Relaxed structures: I41md NbAs(101) on Cccm SrGa2Te4(010)

4 cells of NbAs(101) on 1 of SrGa2Te4(010), with [010] along [100]; the film is strained by −2.7% and −4.1% in the plane and +2.9% along its normal. The learned potential PET-MAD placed the film on the substrate, for up to three pairs of terminations. DFT then relaxed up to 6 Å on each side of the interface, with the rest of the substrate held and the rest of the film rigid, and the same atoms of each slab alone.

The interface (32 As, 16 Ga, 32 Nb, 8 Sr and 32 Te atoms), relaxed in r2SCAN+rVV10:
120
Lattice="6.7235 0 0 0 11.715 0 0 0 50.4" pbc="T T F"
Sr 0.004 8.78 6.9
Te 1.479 5.846 7.035
Te 5.245 11.707 7.035
Ga 3.486 0.093 9.006
Te 1.787 2.076 9.026
Te 4.939 3.77 9.018
Ga 3.24 5.758 9.005
Ga 0.092 0.115 9.198
Ga 6.631 5.733 9.197
Te 4.923 7.804 9.235
Te 1.805 9.762 9.234
Te 5.052 0.011 11.142
Te 1.675 5.843 11.14
Sr 3.362 2.929 12.024
Sr 3.362 8.786 12.024
Te 1.757 0 12.915
Te 4.967 5.857 12.915
Ga 6.716 0 14.855
Te 5.043 2.04 14.944
Te 1.681 3.817 14.944
Ga 0.008 5.857 14.855
Te 1.681 7.897 14.944
Te 5.043 9.675 14.944
Ga 3.37 0 15.032
Ga 3.354 5.857 15.032
Te 1.605 0 16.972
Te 5.118 5.857 16.972
Sr 0 2.929 17.863
Sr 0 8.786 17.863
Te 5.118 0 18.755
Te 1.605 5.857 18.755
Ga 3.354 0 20.695
Ga 3.37 5.857 20.695
Te 1.681 2.04 20.784
Te 5.043 3.817 20.784
Te 5.043 7.897 20.784
Te 1.681 9.675 20.784
Ga 0.008 0 20.872
Ga 6.716 5.857 20.872
Te 4.967 0 22.812
Te 1.757 5.857 22.812
Sr 3.362 2.929 23.703
Sr 3.362 8.786 23.703
Te 5.074 5.958 24.596
Te 1.849 0.014 24.823
Ga 6.084 11.57 25.369
Te 1.812 4.03 26.325
Te 4.962 1.964 26.414
Ga 0.125 6.017 26.538
Te 5.175 9.559 26.663
Ga 3.513 5.986 26.755
Te 1.813 7.976 26.835
Ga 3.443 11.494 27.176
Sr 0.874 1.648 28.112
Te 5.312 5.214 28.547
Te 2.186 10.745 29.599
As 5.727 2.271 30.59
As 2.399 2.447 30.597
As 0.661 7.927 30.739
As 4.052 7.975 30.72
Nb 5.698 6.078 31.239
Nb 4.054 0.483 31.332
Nb 0.683 0.508 31.447
Nb 2.382 6.148 31.363
Nb 2.366 9.362 32.104
Nb 5.73 9.384 32.052
Nb 0.688 3.546 32.162
Nb 4.075 3.547 32.184
As 0.667 5.857 33.238
As 2.394 11.707 33.243
As 5.715 11.689 33.242
As 4.068 5.856 33.251
As 0.683 9.032 34.046
As 4.06 9.026 34.046
As 2.373 3.167 34.093
As 5.741 3.158 34.102
Nb 0.695 1.321 34.703
Nb 4.05 1.332 34.707
Nb 2.368 7.198 34.693
Nb 5.735 7.204 34.719
Nb 0.692 4.521 35.51
Nb 4.058 4.519 35.511
Nb 2.375 10.37 35.5
Nb 5.732 10.372 35.501
As 2.373 0.967 36.669
As 5.734 0.967 36.669
As 0.692 6.825 36.669
As 4.053 6.825 36.669
As 2.374 4.124 37.463
As 5.736 4.124 37.463
As 0.693 9.981 37.463
As 4.055 9.981 37.463
Nb 0.692 2.288 38.117
Nb 4.054 2.288 38.117
Nb 2.373 8.146 38.117
Nb 5.735 8.146 38.117
Nb 0.693 5.483 38.913
Nb 4.055 5.483 38.913
Nb 2.374 11.341 38.913
Nb 5.736 11.341 38.913
As 2.37 1.946 40.064
As 5.732 1.946 40.064
As 0.689 7.803 40.064
As 4.051 7.803 40.064
As 2.375 5.12 40.913
As 5.737 5.12 40.913
As 0.694 10.977 40.913
As 4.056 10.977 40.913
Nb 0.69 3.244 41.557
Nb 4.052 3.244 41.557
Nb 2.371 9.102 41.557
Nb 5.733 9.102 41.557
Nb 2.378 0.708 42.255
Nb 5.74 0.708 42.255
Nb 0.697 6.566 42.255
Nb 4.059 6.566 42.255
As 2.354 2.842 43.577
As 5.716 2.842 43.577
As 0.673 8.7 43.577
As 4.035 8.7 43.577

The strained slab of I41md NbAs(101) alone (32 As and 32 Nb atoms), relaxed in r2SCAN+rVV10:
64
Lattice="6.7235 0 0 0 11.715 0 0 0 25.92" pbc="T T F"
As 2.395 2.245 6.534
As 5.757 2.245 6.534
As 0.714 8.102 6.534
As 4.076 8.102 6.534
Nb 0.714 0.408 7.197
Nb 4.076 0.409 7.197
Nb 2.395 6.266 7.196
Nb 5.757 6.266 7.196
Nb 0.715 3.602 7.942
Nb 4.076 3.601 7.942
Nb 2.395 9.459 7.942
Nb 5.757 9.459 7.942
As 2.395 0.053 9.085
As 5.757 0.053 9.085
As 0.714 5.911 9.085
As 4.076 5.911 9.085
As 2.395 3.233 9.9
As 5.757 3.233 9.9
As 0.715 9.091 9.9
As 4.076 9.091 9.9
Nb 0.714 1.398 10.534
Nb 4.076 1.398 10.534
Nb 2.395 7.255 10.534
Nb 5.757 7.255 10.534
Nb 0.715 4.579 11.338
Nb 4.076 4.579 11.338
Nb 2.396 10.436 11.338
Nb 5.757 10.436 11.338
As 2.395 1.029 12.501
As 5.756 1.029 12.501
As 0.714 6.886 12.501
As 4.076 6.886 12.501
As 2.396 4.185 13.295
As 5.758 4.185 13.295
As 0.715 10.043 13.295
As 4.077 10.043 13.295
Nb 0.714 2.35 13.948
Nb 4.076 2.35 13.948
Nb 2.395 8.207 13.948
Nb 5.757 8.207 13.948
Nb 0.715 5.545 14.744
Nb 4.077 5.545 14.744
Nb 2.396 11.402 14.744
Nb 5.758 11.402 14.744
As 2.392 2.007 15.896
As 5.754 2.007 15.896
As 0.711 7.865 15.896
As 4.073 7.865 15.896
As 2.397 5.181 16.745
As 5.759 5.181 16.745
As 0.717 11.039 16.745
As 4.078 11.039 16.745
Nb 0.713 3.306 17.389
Nb 4.074 3.306 17.389
Nb 2.393 9.163 17.389
Nb 5.755 9.163 17.389
Nb 2.4 0.77 18.087
Nb 5.762 0.77 18.087
Nb 0.72 6.627 18.087
Nb 4.081 6.627 18.087
As 2.376 2.904 19.409
As 5.738 2.904 19.409
As 0.696 8.761 19.409
As 4.057 8.761 19.409

The interface (32 As, 16 Ga, 32 Nb, 8 Sr and 32 Te atoms), relaxed in r2SCAN+rVV10:
120
Lattice="6.7235 0 0 0 11.715 0 0 0 50.4" pbc="T T F"
Sr 0.004 8.78 7.024
Te 1.479 5.846 7.159
Te 5.245 11.707 7.159
Ga 3.486 0.093 9.129
Te 1.787 2.076 9.15
Te 4.939 3.77 9.141
Ga 3.24 5.758 9.129
Ga 0.092 0.115 9.321
Ga 6.631 5.733 9.32
Te 4.923 7.804 9.358
Te 1.805 9.762 9.357
Te 5.052 0.011 11.265
Te 1.675 5.843 11.263
Sr 3.362 2.929 12.147
Sr 3.362 8.786 12.147
Te 1.757 0 13.038
Te 4.967 5.857 13.038
Ga 6.716 0 14.978
Ga 0.008 5.857 14.978
Te 5.043 2.04 15.067
Te 1.681 3.817 15.067
Te 1.681 7.897 15.067
Te 5.043 9.675 15.067
Ga 3.37 0 15.155
Ga 3.354 5.857 15.155
Te 1.605 0 17.096
Te 5.118 5.857 17.096
Sr 0 2.929 17.987
Sr 0 8.786 17.987
Te 5.118 0 18.878
Te 1.605 5.857 18.878
Ga 3.354 0 20.818
Ga 3.37 5.857 20.818
Te 1.681 2.04 20.907
Te 5.043 3.817 20.907
Te 5.043 7.897 20.907
Te 1.681 9.675 20.907
Ga 0.008 0 20.995
Ga 6.716 5.857 20.995
Te 4.967 0 22.936
Te 1.757 5.857 22.936
Sr 3.362 2.929 23.827
Sr 3.362 8.786 23.827
Te 5.001 5.884 24.649
Te 1.729 0.005 24.768
Te 1.696 3.878 26.558
Ga 0.056 5.984 26.572
Ga 6.592 11.676 26.608
Te 4.953 2.018 26.7
Ga 3.36 5.92 26.735
Te 1.733 7.952 26.798
Te 4.985 9.653 26.874
Ga 3.326 11.669 26.903
Te 5.126 5.854 28.651
Te 1.495 11.411 28.796
Sr 0.058 3.076 29.197
As 5.26 1.121 31.087
As 1.917 1.207 31.148
As 0.229 7.047 31.092
As 3.622 7.056 31.102
As 1.904 4.443 31.804
As 3.598 10.329 31.848
As 5.305 4.436 31.937
As 0.23 10.328 31.91
Nb 3.608 2.576 32.536
Nb 1.919 8.428 32.512
Nb 5.277 8.443 32.504
Nb 0.24 2.561 32.594
Nb 0.262 5.805 33.325
Nb 3.582 5.789 33.297
Nb 1.921 11.644 33.341
Nb 5.271 11.663 33.349
As 1.936 2.233 34.521
As 5.269 2.236 34.53
As 0.244 8.102 34.5
As 3.594 8.093 34.494
As 1.922 5.412 35.321
As 5.282 5.417 35.308
As 0.233 11.265 35.325
As 3.603 11.26 35.328
Nb 0.236 3.578 35.967
Nb 3.603 3.585 35.974
Nb 1.918 9.437 35.97
Nb 5.281 9.426 35.968
Nb 1.92 0.901 36.768
Nb 5.282 0.901 36.768
Nb 0.239 6.758 36.768
Nb 3.601 6.758 36.768
As 1.918 3.195 37.935
As 5.28 3.195 37.935
As 0.237 9.052 37.935
As 3.599 9.052 37.935
As 0.239 0.578 38.736
As 3.6 0.578 38.736
As 1.92 6.436 38.736
As 5.281 6.436 38.736
Nb 0.24 4.581 39.299
Nb 3.602 4.581 39.299
Nb 1.921 10.438 39.299
Nb 5.283 10.438 39.299
Nb 1.92 1.892 40.223
Nb 5.281 1.892 40.223
Nb 0.239 7.749 40.223
Nb 3.6 7.749 40.223
As 1.919 4.27 41.196
As 5.281 4.27 41.196
As 0.239 10.128 41.196
As 3.6 10.128 41.196
As 0.239 1.537 42.316
As 3.601 1.537 42.316
As 1.92 7.394 42.316
As 5.282 7.394 42.316
Nb 0.24 5.415 42.744
Nb 3.602 5.415 42.744
Nb 1.921 11.273 42.744
Nb 5.282 11.273 42.744
Nb 1.918 3.215 43.428
Nb 5.28 3.215 43.428
Nb 0.238 9.072 43.428
Nb 3.599 9.072 43.428

The strained slab of I41md NbAs(101) alone (32 As and 32 Nb atoms), relaxed in r2SCAN+rVV10:
64
Lattice="6.7235 0 0 0 11.715 0 0 0 25.6" pbc="T T F"
As 1.925 1.116 6.656
As 5.286 1.116 6.656
As 0.244 6.973 6.656
As 3.606 6.973 6.656
As 1.927 4.476 7.412
As 5.289 4.476 7.413
As 0.246 10.333 7.412
As 3.608 10.333 7.413
Nb 0.246 2.579 8.066
Nb 3.608 2.579 8.066
Nb 1.927 8.436 8.066
Nb 5.288 8.436 8.066
Nb 0.247 5.8 8.903
Nb 3.608 5.8 8.903
Nb 1.927 11.657 8.903
Nb 5.289 11.657 8.903
As 1.927 2.252 10.045
As 5.289 2.252 10.045
As 0.246 8.109 10.045
As 3.608 8.109 10.045
As 1.927 5.415 10.883
As 5.289 5.415 10.883
As 0.247 11.272 10.883
As 3.608 11.272 10.883
Nb 0.246 3.583 11.519
Nb 3.608 3.583 11.519
Nb 1.927 9.441 11.519
Nb 5.289 9.441 11.519
Nb 1.928 0.91 12.316
Nb 5.289 0.91 12.316
Nb 0.247 6.767 12.316
Nb 3.608 6.767 12.316
As 1.926 3.203 13.483
As 5.288 3.203 13.483
As 0.245 9.061 13.483
As 3.607 9.061 13.483
As 0.247 0.587 14.284
As 3.608 0.587 14.284
As 1.927 6.444 14.284
As 5.289 6.444 14.284
Nb 0.248 4.59 14.848
Nb 3.61 4.59 14.848
Nb 1.929 10.447 14.848
Nb 5.291 10.447 14.848
Nb 1.927 1.9 15.771
Nb 5.289 1.9 15.771
Nb 0.247 7.758 15.771
Nb 3.608 7.758 15.771
As 1.927 4.279 16.744
As 5.289 4.279 16.744
As 0.246 10.136 16.744
As 3.608 10.136 16.744
As 0.247 1.546 17.865
As 3.609 1.546 17.865
As 1.928 7.403 17.865
As 5.29 7.403 17.865
Nb 0.248 5.424 18.292
Nb 3.609 5.424 18.292
Nb 1.929 11.281 18.292
Nb 5.29 11.281 18.292
Nb 1.926 3.223 18.977
Nb 5.288 3.223 18.977
Nb 0.245 9.081 18.977
Nb 3.607 9.081 18.977
